Relaxed structures: P-3m1 Er2O2Se(0001) on P42/mnm SnO2(110)

7 cells of Er2O2Se(0001) on 4 of SnO2(110), with [1-100] along [001]; the film is strained by +1.9% and −1.8% in the plane and +0.1% along its normal. The learned potential PET-MAD placed the film on the substrate, for up to three pairs of terminations. DFT then relaxed up to 6 Å on each side of the interface, with the rest of the substrate held and the rest of the film rigid, and the same atoms of each slab alone.

The interface (42 Er, 138 O, 21 Se and 48 Sn atoms), relaxed in r2SCAN+rVV10:
249
Lattice="-6.4097 0 0 -3.2048 -13.4405 0 0 0 53.76" pbc="T T F"
O -6.411 -6.72 6.838
O -3.206 -6.72 6.838
O -3.206 0 6.838
O -0.001 0 6.838
O -8.012 -11.33 8.011
O -4.807 -11.33 8.011
O -8.013 -8.841 8.008
O -4.808 -8.841 8.008
Sn -4.808 -6.724 8.003
Sn -1.603 -6.724 8.003
O -4.807 -4.609 8.011
O -1.602 -4.609 8.011
O -4.808 -2.12 8.008
O -1.603 -2.12 8.008
Sn -4.808 -0.004 8.003
Sn -1.603 -0.004 8.003
Sn -6.411 -10.085 8.274
Sn -3.206 -10.085 8.274
Sn -6.411 -3.365 8.274
Sn -3.206 -3.365 8.274
O -6.408 -6.724 9.451
O -3.203 -6.724 9.451
O -6.408 -0.004 9.451
O -3.203 -0.004 9.451
O -6.41 -10.081 10.267
O -3.205 -10.081 10.267
O -6.41 -3.361 10.267
O -3.205 -3.361 10.267
O -8.012 -12.128 11.544
O -4.807 -12.128 11.544
O -8.012 -8.038 11.545
O -4.807 -8.038 11.545
Sn -6.41 -6.723 11.497
Sn -3.205 -6.723 11.497
O -4.807 -5.407 11.544
O -1.602 -5.407 11.544
O -4.807 -1.317 11.545
O -1.603 -1.317 11.545
Sn -3.205 -0.002 11.497
Sn 0 -0.002 11.497
Sn -8.012 -10.083 11.587
Sn -4.808 -10.083 11.587
Sn -4.808 -3.363 11.587
Sn -1.603 -3.363 11.587
O -6.41 -10.08 12.843
O -3.205 -10.08 12.843
O -6.41 -3.36 12.843
O -3.205 -3.36 12.843
O -6.41 -6.72 13.591
O -3.205 -6.72 13.591
O -3.205 0 13.591
O 0 0 13.591
O -8.012 -11.386 14.897
O -4.807 -11.386 14.897
Sn -6.41 -10.08 14.897
Sn -3.205 -10.08 14.897
O -8.012 -8.774 14.897
O -4.807 -8.774 14.897
Sn -4.807 -6.72 14.897
Sn -1.602 -6.72 14.897
O -4.807 -4.666 14.897
O -1.602 -4.666 14.897
Sn -6.41 -3.36 14.897
Sn -3.205 -3.36 14.897
O -4.807 -2.054 14.897
O -1.602 -2.054 14.897
Sn -4.807 0 14.897
Sn -1.602 0 14.897
O -6.41 -6.72 16.203
O -3.205 -6.72 16.203
O -3.205 0 16.203
O 0 0 16.203
O -6.41 -10.08 16.951
O -3.205 -10.08 16.951
O -6.41 -3.36 16.951
O -3.205 -3.36 16.951
O -8.012 -12.134 18.258
O -4.807 -12.134 18.258
Sn -8.012 -10.08 18.258
Sn -4.807 -10.08 18.258
O -8.012 -8.026 18.258
O -4.807 -8.026 18.258
Sn -6.41 -6.72 18.258
Sn -3.205 -6.72 18.258
O -4.807 -5.414 18.258
O -1.602 -5.414 18.258
Sn -4.807 -3.36 18.258
Sn -1.602 -3.36 18.258
O -4.807 -1.306 18.258
O -1.602 -1.306 18.258
Sn -3.205 0 18.258
Sn 0 0 18.258
O -6.41 -10.08 19.564
O -3.205 -10.08 19.564
O -6.41 -3.36 19.564
O -3.205 -3.36 19.564
O -6.41 -6.72 20.312
O -3.205 -6.72 20.312
O -3.205 0 20.312
O 0 0 20.312
Sn -4.807 -13.435 21.581
O -8.015 -11.401 21.61
O -4.806 -11.392 21.618
Sn -6.415 -10.081 21.623
Sn -3.202 -10.083 21.63
O -8.016 -8.776 21.617
O -4.804 -8.777 21.645
Sn -4.777 -6.72 21.618
Sn -1.626 -6.72 21.606
O -4.804 -4.664 21.645
O -1.606 -4.665 21.617
Sn -6.415 -3.36 21.623
Sn -3.202 -3.357 21.63
O -4.806 -2.049 21.618
O -1.606 -2.039 21.61
Sn -4.807 -0.005 21.581
O -6.412 -6.72 22.847
O -6.408 -13.408 22.911
O -6.408 -0.032 22.911
O -3.187 -6.72 23.004
O -6.446 -10.124 23.675
O -3.193 -10.126 23.682
O -6.446 -3.315 23.675
O -3.193 -3.314 23.682
Sn -6.395 -6.72 24.806
Sn -6.402 -13.343 24.91
Sn -6.402 -0.096 24.91
O -4.735 -12.156 25.017
Sn -4.832 -10.049 24.993
O -4.843 -7.982 25.025
O -4.843 -5.458 25.025
Sn -4.832 -3.391 24.994
O -4.735 -1.283 25.017
Sn -8.043 -10.084 25.077
O -7.929 -8.011 25.076
O -1.52 -5.429 25.076
Sn -1.633 -3.355 25.077
O -8.079 -12.185 25.201
Sn -3.173 -6.72 25.204
O -1.669 -1.254 25.201
O -6.409 -10.253 26.253
O -3.28 -9.798 26.252
O -3.279 -3.642 26.252
O -6.409 -3.186 26.253
O -2.918 -6.719 27.249
O -5.211 -12.582 27.992
O -5.211 -0.856 27.992
O -5.268 -8.597 28.117
O -5.268 -4.84 28.117
O -8.397 -10.732 28.211
O -1.988 -2.705 28.211
Er -3.16 -8.81 28.284
Er -3.16 -4.628 28.284
Er -6.29 -10.6 28.458
Er -6.29 -2.839 28.458
Er -3.08 -12.514 28.709
Er -3.08 -0.923 28.71
Er -5.977 -6.719 28.859
Se -7.39 -8.611 30.485
Se -7.389 -4.823 30.485
Se -7.319 -12.475 30.618
Se -4.158 -10.535 30.55
Se -3.984 -6.717 30.559
Se -4.158 -2.899 30.55
Se -0.909 -0.959 30.618
Er -5.184 -12.478 32.52
Er -8.397 -10.559 32.51
Er -5.187 -8.644 32.506
Er -1.966 -6.716 32.527
Er -5.187 -4.788 32.506
Er -1.988 -2.873 32.51
Er -5.184 -0.954 32.52
O -3.029 -12.476 33.07
O -6.234 -10.556 33.07
O -3.029 -8.636 33.07
O -6.234 -6.716 33.07
O -3.029 -4.796 33.07
O -6.234 -2.876 33.07
O -3.029 -0.956 33.07
O -5.213 -12.477 34.754
O -8.418 -10.556 34.754
O -5.213 -8.636 34.754
O -2.008 -6.716 34.754
O -5.213 -4.796 34.754
O -2.008 -2.876 34.754
O -5.213 -0.956 34.754
Er -3.052 -12.476 35.311
Er -6.257 -10.556 35.311
Er -3.052 -8.636 35.311
Er -6.257 -6.716 35.311
Er -3.052 -4.796 35.311
Er -6.257 -2.876 35.311
Er -3.052 -0.956 35.311
Se -7.324 -12.478 37.27
Se -4.119 -10.558 37.27
Se -7.323 -8.637 37.27
Se -4.119 -6.717 37.27
Se -7.324 -4.797 37.27
Se -4.119 -2.877 37.27
Se -0.914 -0.957 37.27
Er -5.188 -12.476 39.23
Er -8.393 -10.556 39.23
Er -5.188 -8.636 39.23
Er -1.983 -6.716 39.23
Er -5.188 -4.796 39.23
Er -1.983 -2.876 39.23
Er -5.188 -0.956 39.23
O -3.029 -12.476 39.786
O -6.234 -10.556 39.786
O -3.029 -8.636 39.786
O -6.234 -6.716 39.786
O -3.029 -4.796 39.786
O -6.234 -2.876 39.786
O -3.029 -0.956 39.786
O -5.213 -12.477 41.47
O -8.418 -10.556 41.47
O -5.213 -8.636 41.47
O -2.008 -6.716 41.47
O -5.213 -4.796 41.47
O -2.008 -2.876 41.47
O -5.213 -0.956 41.47
Er -3.053 -12.477 42.061
Er -6.258 -10.557 42.061
Er -3.053 -8.637 42.061
Er -6.258 -6.717 42.061
Er -3.053 -4.797 42.061
Er -6.258 -2.877 42.061
Er -3.053 -0.957 42.061
Se -7.322 -12.476 44.064
Se -4.118 -10.556 44.064
Se -7.322 -8.636 44.064
Se -4.118 -6.715 44.064
Se -7.322 -4.795 44.064
Se -4.118 -2.875 44.064
Se -0.913 -0.955 44.064
Er -5.191 -12.477 46.069
Er -8.396 -10.557 46.069
Er -5.191 -8.636 46.069
Er -1.986 -6.716 46.069
Er -5.191 -4.796 46.069
Er -1.986 -2.876 46.069
Er -5.191 -0.956 46.069
O -3.038 -12.476 46.652
O -6.243 -10.556 46.652
O -3.038 -8.636 46.652
O -6.243 -6.715 46.652
O -3.038 -4.795 46.652
O -6.243 -2.875 46.652
O -3.038 -0.955 46.652

The strained slab of P-3m1 Er2O2Se(0001) alone (42 Er, 42 O and 21 Se atoms), relaxed in r2SCAN+rVV10:
105
Lattice="-6.4097 0 0 -3.2048 -13.4405 0 0 0 32" pbc="T T F"
O -5.218 -12.478 6.763
O -8.422 -10.557 6.763
O -5.218 -8.637 6.763
O -2.013 -6.717 6.763
O -5.218 -4.797 6.763
O -2.013 -2.877 6.763
O -5.218 -0.957 6.763
Er -3.072 -12.478 7.331
Er -6.276 -10.557 7.331
Er -3.071 -8.637 7.331
Er -6.276 -6.717 7.331
Er -3.071 -4.797 7.331
Er -6.276 -2.877 7.331
Er -3.071 -0.957 7.331
Se -7.341 -12.477 9.286
Se -4.136 -10.557 9.286
Se -7.341 -8.637 9.286
Se -4.136 -6.717 9.286
Se -7.341 -4.797 9.286
Se -4.136 -2.877 9.286
Se -0.931 -0.957 9.286
Er -5.203 -12.477 11.247
Er -8.408 -10.557 11.247
Er -5.203 -8.637 11.247
Er -1.999 -6.717 11.247
Er -5.203 -4.797 11.247
Er -1.999 -2.877 11.247
Er -5.203 -0.957 11.247
O -3.045 -12.477 11.803
O -6.25 -10.557 11.803
O -3.045 -8.637 11.803
O -6.25 -6.717 11.803
O -3.045 -4.797 11.803
O -6.25 -2.877 11.803
O -3.045 -0.957 11.803
O -5.228 -12.477 13.487
O -8.433 -10.557 13.487
O -5.228 -8.637 13.487
O -2.023 -6.717 13.487
O -5.228 -4.797 13.487
O -2.023 -2.877 13.487
O -5.228 -0.957 13.487
Er -3.068 -12.477 14.043
Er -6.272 -10.557 14.043
Er -3.067 -8.637 14.043
Er -6.272 -6.717 14.043
Er -3.067 -4.796 14.043
Er -6.272 -2.876 14.043
Er -3.067 -0.956 14.043
Se -7.339 -12.478 16.003
Se -4.134 -10.558 16.003
Se -7.339 -8.638 16.003
Se -4.134 -6.718 16.003
Se -7.339 -4.798 16.003
Se -4.134 -2.878 16.003
Se -0.929 -0.958 16.003
Er -5.204 -12.477 17.962
Er -8.408 -10.557 17.962
Er -5.204 -8.637 17.962
Er -1.999 -6.717 17.962
Er -5.204 -4.797 17.962
Er -1.999 -2.877 17.962
Er -5.203 -0.957 17.962
O -3.045 -12.477 18.519
O -6.25 -10.557 18.519
O -3.045 -8.637 18.519
O -6.25 -6.717 18.519
O -3.045 -4.797 18.519
O -6.25 -2.877 18.519
O -3.045 -0.957 18.519
O -5.228 -12.477 20.203
O -8.433 -10.557 20.203
O -5.228 -8.637 20.203
O -2.023 -6.717 20.203
O -5.228 -4.797 20.203
O -2.023 -2.877 20.203
O -5.228 -0.957 20.203
Er -3.069 -12.478 20.793
Er -6.274 -10.558 20.793
Er -3.069 -8.638 20.793
Er -6.274 -6.718 20.793
Er -3.069 -4.798 20.793
Er -6.274 -2.878 20.793
Er -3.069 -0.958 20.793
Se -7.338 -12.476 22.797
Se -4.133 -10.556 22.797
Se -7.338 -8.636 22.797
Se -4.133 -6.716 22.797
Se -7.338 -4.796 22.797
Se -4.133 -2.876 22.797
Se -0.928 -0.956 22.797
Er -5.206 -12.477 24.801
Er -8.411 -10.557 24.801
Er -5.206 -8.637 24.801
Er -2.002 -6.717 24.801
Er -5.206 -4.797 24.801
Er -2.002 -2.877 24.801
Er -5.206 -0.957 24.801
O -3.053 -12.476 25.384
O -6.258 -10.556 25.384
O -3.053 -8.636 25.384
O -6.258 -6.716 25.384
O -3.053 -4.796 25.384
O -6.258 -2.876 25.384
O -3.053 -0.956 25.384
